Relaxed structures from a DFT study of interstitial N at the coincidence interface of B20 CoSi(001) with N-terminated TiN(111)

They can include metastable forms and reference structures, such as a clean host or a free molecule. Learned potentials proposed many of the starting structures, and made any amorphous part.

A slab (Co72N61Si72Ti45, net moment 2.1 μB), relaxed in r2SCAN with the first 54 atoms held:
250
Lattice="8.7644 0 0 -4.3822 13.1466 0 0 0 33.54" pbc="T T F"
Ti 0.09 1.75 12.358
Ti 4.493 4.379 12.439
Ti 5.977 6.956 12.363
Ti 0.124 12.297 12.391
Ti 3.074 1.722 12.526
Ti 6.015 1.684 12.485
Ti -1.369 4.309 12.524
Ti 1.597 4.384 12.499
Ti 3.064 6.923 12.493
Ti 0.034 7.047 12.517
Ti 1.582 9.596 12.526
Ti 4.477 9.56 12.533
Ti -2.784 12.291 12.535
Ti -1.312 9.662 12.608
Ti 3.059 12.15 12.653
N 1.532 2.603 13.435
N 5.948 5.239 13.408
N 1.576 13.132 13.424
N 3.077 0.031 13.474
N 4.574 2.638 13.506
N 7.462 2.602 13.509
N 3.011 5.203 13.504
N 0.084 5.272 13.478
N 4.559 7.703 13.53
N 0.142 0.105 13.58
N -1.406 7.953 13.558
N 3.033 10.432 13.644
N 0.186 10.664 13.57
N 1.567 7.877 13.677
N -2.846 10.471 13.704
Co 2.188 0.262 15.104
Si 5.294 2.733 15.118
Si 1.304 2.799 15.143
Si 5.327 7.133 15.095
Co -2.133 9.058 15.113
Co 2.132 9.245 15.105
Si 0.887 11.247 15.142
Co 6.234 0.248 15.21
Si -0.209 4.94 15.222
Co 2.172 4.979 15.244
Co 6.237 5.01 15.233
Si 1.281 7.085 15.272
Si -3.098 11.272 15.275
Si 8.546 0.301 15.36
Co 7.627 2.656 15.5
Co 3.392 11.308 16.004
Si 4.17 0.264 16.083
Si 4.188 4.735 16.123
Si -0.113 9.065 16.114
Si 4.215 9.076 16.132
Co -0.956 6.961 16.166
Co 3.294 2.582 16.253
Co 3.347 6.999 16.317
Co -1.056 11.274 16.318
N 5.963 0.014 4.359
N 6.002 0.143 5.444
N 0.063 0.024 6.539
N 3.101 0.03 6.536
N 1.579 2.644 6.479
N 4.508 2.593 6.542
N 7.421 2.591 6.54
N 0.119 5.281 6.504
N 3.042 5.281 6.5
N 5.963 5.265 6.503
N -1.347 7.912 6.511
N 1.583 7.904 6.519
N 4.51 7.911 6.514
N -2.799 10.549 6.546
N 0.161 10.548 6.572
N 3.009 10.543 6.578
Ti 1.578 0.934 7.25
Ti 0.129 3.574 7.268
Ti 3.033 3.573 7.266
Ti 5.96 3.553 7.284
Ti -1.347 6.189 7.28
Ti 1.58 6.186 7.293
Ti 4.509 6.184 7.278
Ti -2.803 8.823 7.308
Ti 0.11 8.776 7.301
Ti 3.056 8.776 7.311
Ti -1.325 11.446 7.309
Ti 4.492 11.443 7.324
Ti 4.38 1.001 7.511
Ti 7.54 1.002 7.5
Ti 1.585 11.207 7.586
N 0.124 1.729 8.768
N 3.034 1.735 8.763
N 5.964 1.706 8.789
N -1.345 4.362 8.796
N 1.581 4.362 8.785
N 4.5 4.369 8.797
N 0.117 7.017 8.811
N 3.035 7.011 8.812
N 5.968 7.006 8.803
N -1.34 9.632 8.848
N 1.578 9.639 8.823
N 4.505 9.629 8.848
N -2.806 12.241 8.848
N 0.136 12.266 8.806
N 3.033 12.263 8.81
Ti 1.584 2.599 9.911
Ti 7.398 2.673 9.926
Ti 3.034 5.265 9.925
Ti 5.959 5.298 9.921
Ti 4.521 2.641 9.97
Ti 0.119 5.278 9.971
Ti -1.338 7.913 9.954
Ti 1.58 7.911 9.995
Ti 4.483 7.895 9.981
Ti -2.808 10.48 10.008
Ti 0.086 10.53 10.021
Ti -4.269 13.072 10.013
Ti -1.359 13.102 9.969
Ti 1.606 13.131 9.97
Ti 3.072 10.496 10.057
N 0.111 3.51 11.141
N 1.587 0.866 11.191
N 4.501 0.896 11.168
N 7.429 0.86 11.158
N 3.029 3.497 11.169
N 5.97 3.498 11.157
N -1.324 6.143 11.156
N 1.56 6.134 11.191
N 4.484 6.109 11.159
N -2.801 8.772 11.22
N 0.109 8.776 11.247
N -1.365 11.382 11.233
N 1.608 11.379 11.218
N 3.035 8.723 11.258
N 4.507 11.361 11.286
Co 1.007 1.594 17.075
Co 5.558 1.698 17.279
Si 6.506 3.893 17.302
Si 1.959 3.914 17.408
Co 1.143 6.014 17.409
Si -2.33 8.255 17.445
Co -3.236 10.38 17.394
Co 1.186 10.422 17.412
Si 2.045 12.642 17.382
Si -2.401 12.691 17.405
Co 5.55 6.05 17.46
Si 2.024 8.309 17.489
Si 7.748 1.696 18.06
Si -0.957 6.026 18.232
Si 3.408 1.667 18.256
Co 4.329 3.821 18.327
Si 3.411 6.058 18.331
Si -0.956 10.438 18.341
Si 3.385 10.484 18.255
Co -0.092 12.607 18.333
Co 4.274 12.584 18.308
Co -0.116 3.781 18.351
Co -0.088 8.191 18.352
Co 4.299 8.22 18.369
Co 6.48 0.381 19.542
Co 2.059 0.377 19.566
Si 1.199 2.48 19.608
Si 5.617 2.483 19.591
Co 2.075 4.724 19.585
Co 6.479 4.724 19.555
Co -2.3 9.124 19.611
Co 2.081 9.141 19.622
Si -3.174 11.277 19.647
Si 1.219 11.288 19.648
Si 1.216 6.874 19.664
Si 5.61 6.881 19.668
Si 8.596 0.329 20.43
Si 4.223 0.323 20.451
Co 3.343 2.545 20.48
Co 7.72 2.56 20.487
Si -0.153 4.688 20.462
Si 4.228 4.681 20.464
Co -1.026 6.92 20.52
Co 3.353 6.929 20.529
Si -0.158 9.071 20.487
Si 4.22 9.087 20.484
Co -1.028 11.325 20.523
Co 3.353 11.328 20.51
Co 1.156 1.634 21.776
Co 5.55 1.633 21.765
Si 2.032 3.865 21.833
Si 6.419 3.866 21.84
Co 1.162 6.009 21.799
Co 5.545 6.002 21.789
Si -2.346 8.255 21.848
Co -3.222 10.404 21.793
Co 1.159 10.408 21.793
Si -2.355 12.646 21.832
Si 2.037 12.651 21.826
Si 2.034 8.258 21.85
Si 3.406 1.683 22.636
Si 7.787 1.683 22.639
Co -0.108 3.822 22.706
Co 4.273 3.821 22.699
Si -0.975 6.06 22.656
Si 3.408 6.06 22.657
Co -0.108 8.21 22.715
Co 4.275 8.21 22.713
Si -0.979 10.452 22.658
Si 3.404 10.455 22.654
Co -0.106 12.598 22.698
Co 4.274 12.598 22.699
Co 2.094 0.375 23.975
Co 6.475 0.374 23.977
Si 1.203 2.509 24.048
Si 5.585 2.508 24.045
Co 2.094 4.75 23.981
Co 6.475 4.752 23.982
Co -2.288 9.137 23.988
Co 2.093 9.141 23.986
Si 1.204 6.891 24.056
Si 5.586 6.892 24.055
Si -3.18 11.279 24.052
Si 1.203 11.282 24.053
Si 4.219 0.31 24.861
Si 8.6 0.31 24.862
Co 3.338 2.535 24.869
Co 7.719 2.535 24.871
Si -0.162 4.688 24.866
Si 4.22 4.687 24.865
Co -1.044 6.916 24.879
Co 3.338 6.916 24.878
Si -0.164 9.073 24.871
Si 4.219 9.073 24.869
Co -1.045 11.304 24.876
Co 3.338 11.303 24.875
Co 1.197 1.604 26.149
Co 5.58 1.604 26.149
Co 1.198 5.984 26.155
Co 5.58 5.984 26.155
Co -3.186 10.371 26.155
Co 1.197 10.371 26.154
Si 2.07 3.837 26.415
Si 6.452 3.838 26.416
Si -2.314 8.223 26.417
Si 2.068 8.222 26.418
Si -2.314 12.606 26.417
Si 2.068 12.607 26.414
Si 3.438 1.607 27.033
Si 7.819 1.606 27.034
Co -0.125 3.778 26.99
Co 4.257 3.778 26.989
Si -0.944 5.986 27.039
Si 3.438 5.986 27.039
Co -0.126 8.162 26.994
Co 4.256 8.161 26.993
Si -0.945 10.372 27.039
Si 3.437 10.372 27.038
Co -0.126 12.546 26.989
Co 4.256 12.546 26.989

A slab (Co72N61Si72Ti45, net moment 1.9 μB), relaxed in r2SCAN with the first 54 atoms held:
250
Lattice="8.7644 0 0 -4.3822 13.1466 0 0 0 33.54" pbc="T T F"
Ti 0.09 1.75 12.358
Ti 4.493 4.379 12.439
Ti 5.977 6.956 12.363
Ti 0.124 12.297 12.391
Ti 3.074 1.722 12.526
Ti 6.015 1.684 12.485
Ti -1.369 4.309 12.524
Ti 1.597 4.384 12.499
Ti 3.064 6.923 12.493
Ti 0.034 7.047 12.517
Ti 1.582 9.596 12.526
Ti 4.477 9.56 12.533
Ti -2.784 12.291 12.535
Ti -1.312 9.662 12.608
Ti 3.059 12.15 12.653
N 1.532 2.603 13.435
N 5.948 5.239 13.408
N 1.576 13.132 13.424
N 3.077 0.031 13.474
N 4.574 2.638 13.506
N 7.462 2.602 13.509
N 3.011 5.203 13.504
N 0.084 5.272 13.478
N 4.559 7.703 13.53
N 0.142 0.105 13.58
N -1.406 7.953 13.558
N 3.033 10.432 13.644
N 0.186 10.664 13.57
N 1.567 7.877 13.677
N -2.846 10.471 13.704
Co 2.188 0.262 15.104
Si 5.294 2.733 15.118
Si 1.304 2.799 15.143
Si 5.327 7.133 15.095
Co -2.133 9.058 15.113
Co 2.132 9.245 15.105
Si 0.887 11.247 15.142
Co 6.234 0.248 15.21
Si -0.209 4.94 15.222
Co 2.172 4.979 15.244
Co 6.237 5.01 15.233
Si 1.281 7.085 15.272
Si -3.098 11.272 15.275
Si 8.546 0.301 15.36
Co 7.627 2.656 15.5
Co 3.392 11.308 16.004
Si 4.17 0.264 16.083
Si 4.188 4.735 16.123
Si -0.113 9.065 16.114
Si 4.215 9.076 16.132
Co -0.956 6.961 16.166
Co 3.294 2.582 16.253
Co 3.347 6.999 16.317
Co -1.056 11.274 16.318
N 0.123 5.338 4.342
N 0.103 5.428 5.431
N 0.123 0.009 6.508
N 3.053 0.016 6.507
N 5.956 0.017 6.504
N 1.551 2.67 6.531
N 4.504 2.678 6.503
N 7.46 2.672 6.527
N 2.976 5.323 6.525
N 6.025 5.324 6.519
N 4.5 7.929 6.507
N -2.797 10.54 6.534
N 0.123 10.524 6.54
N 3.039 10.538 6.535
N -1.334 7.879 6.568
N 1.576 7.875 6.574
Ti 4.502 6.209 7.245
Ti 1.594 0.903 7.269
Ti 7.416 0.906 7.265
Ti 4.505 0.954 7.267
Ti 3.03 3.586 7.271
Ti 5.979 3.584 7.264
Ti -2.811 8.837 7.312
Ti 0.123 8.815 7.331
Ti 3.047 8.84 7.318
Ti -1.333 11.446 7.304
Ti 4.502 11.446 7.316
Ti 1.576 11.451 7.306
Ti 0.127 3.344 7.529
Ti -1.458 6.28 7.519
Ti 1.7 6.279 7.536
N 3.047 1.745 8.808
N 5.962 1.743 8.802
N 0.121 1.758 8.768
N -1.323 4.396 8.765
N 1.563 4.396 8.774
N 4.499 4.373 8.8
N 0.118 6.993 8.816
N 3.041 7.011 8.789
N 5.96 7.014 8.775
N 4.503 9.639 8.83
N 0.124 12.248 8.823
N -2.8 12.267 8.824
N 3.045 12.26 8.815
N -1.337 9.636 8.851
N 1.579 9.628 8.862
Ti 3.029 0 9.937
Ti 4.501 2.617 9.924
Ti 7.388 2.669 9.942
Ti 1.607 13.142 9.945
Ti 0.117 0.01 9.96
Ti 1.609 2.644 9.965
Ti 3.04 5.226 9.965
Ti 5.958 5.247 9.954
Ti 0.116 5.269 9.999
Ti -1.309 7.939 9.995
Ti 1.561 7.907 10.037
Ti 4.485 7.866 9.963
Ti -2.809 10.501 10.014
Ti 0.126 10.531 9.972
Ti 3.054 10.503 10.01
N 0.107 3.509 11.149
N 1.592 0.858 11.188
N 4.505 0.893 11.164
N 7.428 0.864 11.152
N 3.044 3.487 11.186
N 5.96 3.487 11.155
N -1.331 6.14 11.166
N 1.564 6.131 11.208
N 4.486 6.119 11.172
N -2.804 8.786 11.219
N -1.356 11.396 11.21
N 1.614 11.385 11.204
N 3.045 8.736 11.255
N 0.109 8.791 11.26
N 4.499 11.375 11.258
Co 1.006 1.594 17.076
Co 5.558 1.698 17.279
Si 6.506 3.892 17.303
Si 1.959 3.913 17.409
Co 1.143 6.013 17.409
Si -2.33 8.253 17.446
Co -3.236 10.381 17.395
Co 1.186 10.422 17.413
Si 2.045 12.642 17.382
Si -2.402 12.691 17.405
Co 5.551 6.048 17.461
Si 2.023 8.308 17.49
Si 7.748 1.696 18.061
Si -0.957 6.026 18.233
Si 3.407 1.666 18.255
Co 4.328 3.821 18.328
Si 3.412 6.058 18.332
Si -0.956 10.438 18.341
Si 3.385 10.484 18.255
Co -0.092 12.607 18.332
Co 4.274 12.584 18.309
Co -0.115 3.781 18.351
Co -0.088 8.19 18.353
Co 4.299 8.22 18.368
Co 6.479 0.38 19.542
Co 2.059 0.376 19.566
Si 1.198 2.48 19.609
Si 5.617 2.483 19.592
Co 2.075 4.724 19.586
Co 6.478 4.723 19.556
Co -2.3 9.124 19.612
Co 2.081 9.14 19.623
Si -3.174 11.277 19.648
Si 1.219 11.287 19.648
Si 1.215 6.873 19.665
Si 5.61 6.88 19.668
Si 8.596 0.329 20.431
Si 4.222 0.322 20.451
Co 3.342 2.545 20.48
Co 7.721 2.559 20.488
Si -0.153 4.687 20.463
Si 4.228 4.681 20.465
Co -1.026 6.92 20.521
Co 3.353 6.929 20.529
Si -0.158 9.071 20.488
Si 4.22 9.087 20.484
Co -1.028 11.325 20.523
Co 3.353 11.328 20.51
Co 1.156 1.633 21.777
Co 5.549 1.633 21.765
Si 2.031 3.864 21.833
Si 6.419 3.865 21.841
Co 1.162 6.009 21.8
Co 5.545 6.002 21.79
Si -2.346 8.255 21.849
Co -3.222 10.403 21.794
Co 1.158 10.407 21.794
Si -2.355 12.646 21.832
Si 2.037 12.65 21.827
Si 2.034 8.257 21.851
Si 3.406 1.683 22.636
Si 7.786 1.682 22.639
Co -0.108 3.822 22.706
Co 4.273 3.821 22.7
Si -0.975 6.06 22.657
Si 3.407 6.06 22.658
Co -0.108 8.209 22.715
Co 4.275 8.21 22.713
Si -0.979 10.452 22.659
Si 3.404 10.454 22.654
Co -0.106 12.597 22.699
Co 4.274 12.598 22.699
Co 2.093 0.375 23.975
Co 6.475 0.374 23.977
Si 1.203 2.509 24.048
Si 5.585 2.507 24.045
Co 2.094 4.749 23.981
Co 6.475 4.751 23.982
Co -2.289 9.137 23.988
Co 2.093 9.14 23.986
Si 1.204 6.891 24.057
Si 5.586 6.891 24.056
Si -3.181 11.279 24.052
Si 1.202 11.281 24.053
Si 4.218 0.309 24.862
Si 8.6 0.309 24.862
Co 3.338 2.534 24.869
Co 7.719 2.535 24.872
Si -0.163 4.688 24.867
Si 4.22 4.687 24.865
Co -1.044 6.915 24.879
Co 3.338 6.916 24.878
Si -0.164 9.073 24.871
Si 4.219 9.073 24.87
Co -1.045 11.303 24.876
Co 3.338 11.302 24.875
Co 1.197 1.603 26.15
Co 5.579 1.604 26.149
Co 1.198 5.983 26.156
Co 5.579 5.984 26.155
Co -3.186 10.37 26.155
Co 1.196 10.37 26.154
Si 2.069 3.837 26.415
Si 6.451 3.837 26.416
Si -2.315 8.222 26.418
Si 2.068 8.222 26.419
Si -2.314 12.605 26.417
Si 2.068 12.606 26.415
Si 3.437 1.606 27.034
Si 7.819 1.606 27.035
Co -0.125 3.777 26.99
Co 4.257 3.777 26.989
Si -0.945 5.985 27.04
Si 3.438 5.985 27.039
Co -0.126 8.161 26.994
Co 4.256 8.161 26.993
Si -0.946 10.372 27.039
Si 3.436 10.371 27.039
Co -0.126 12.546 26.989
Co 4.256 12.545 26.989
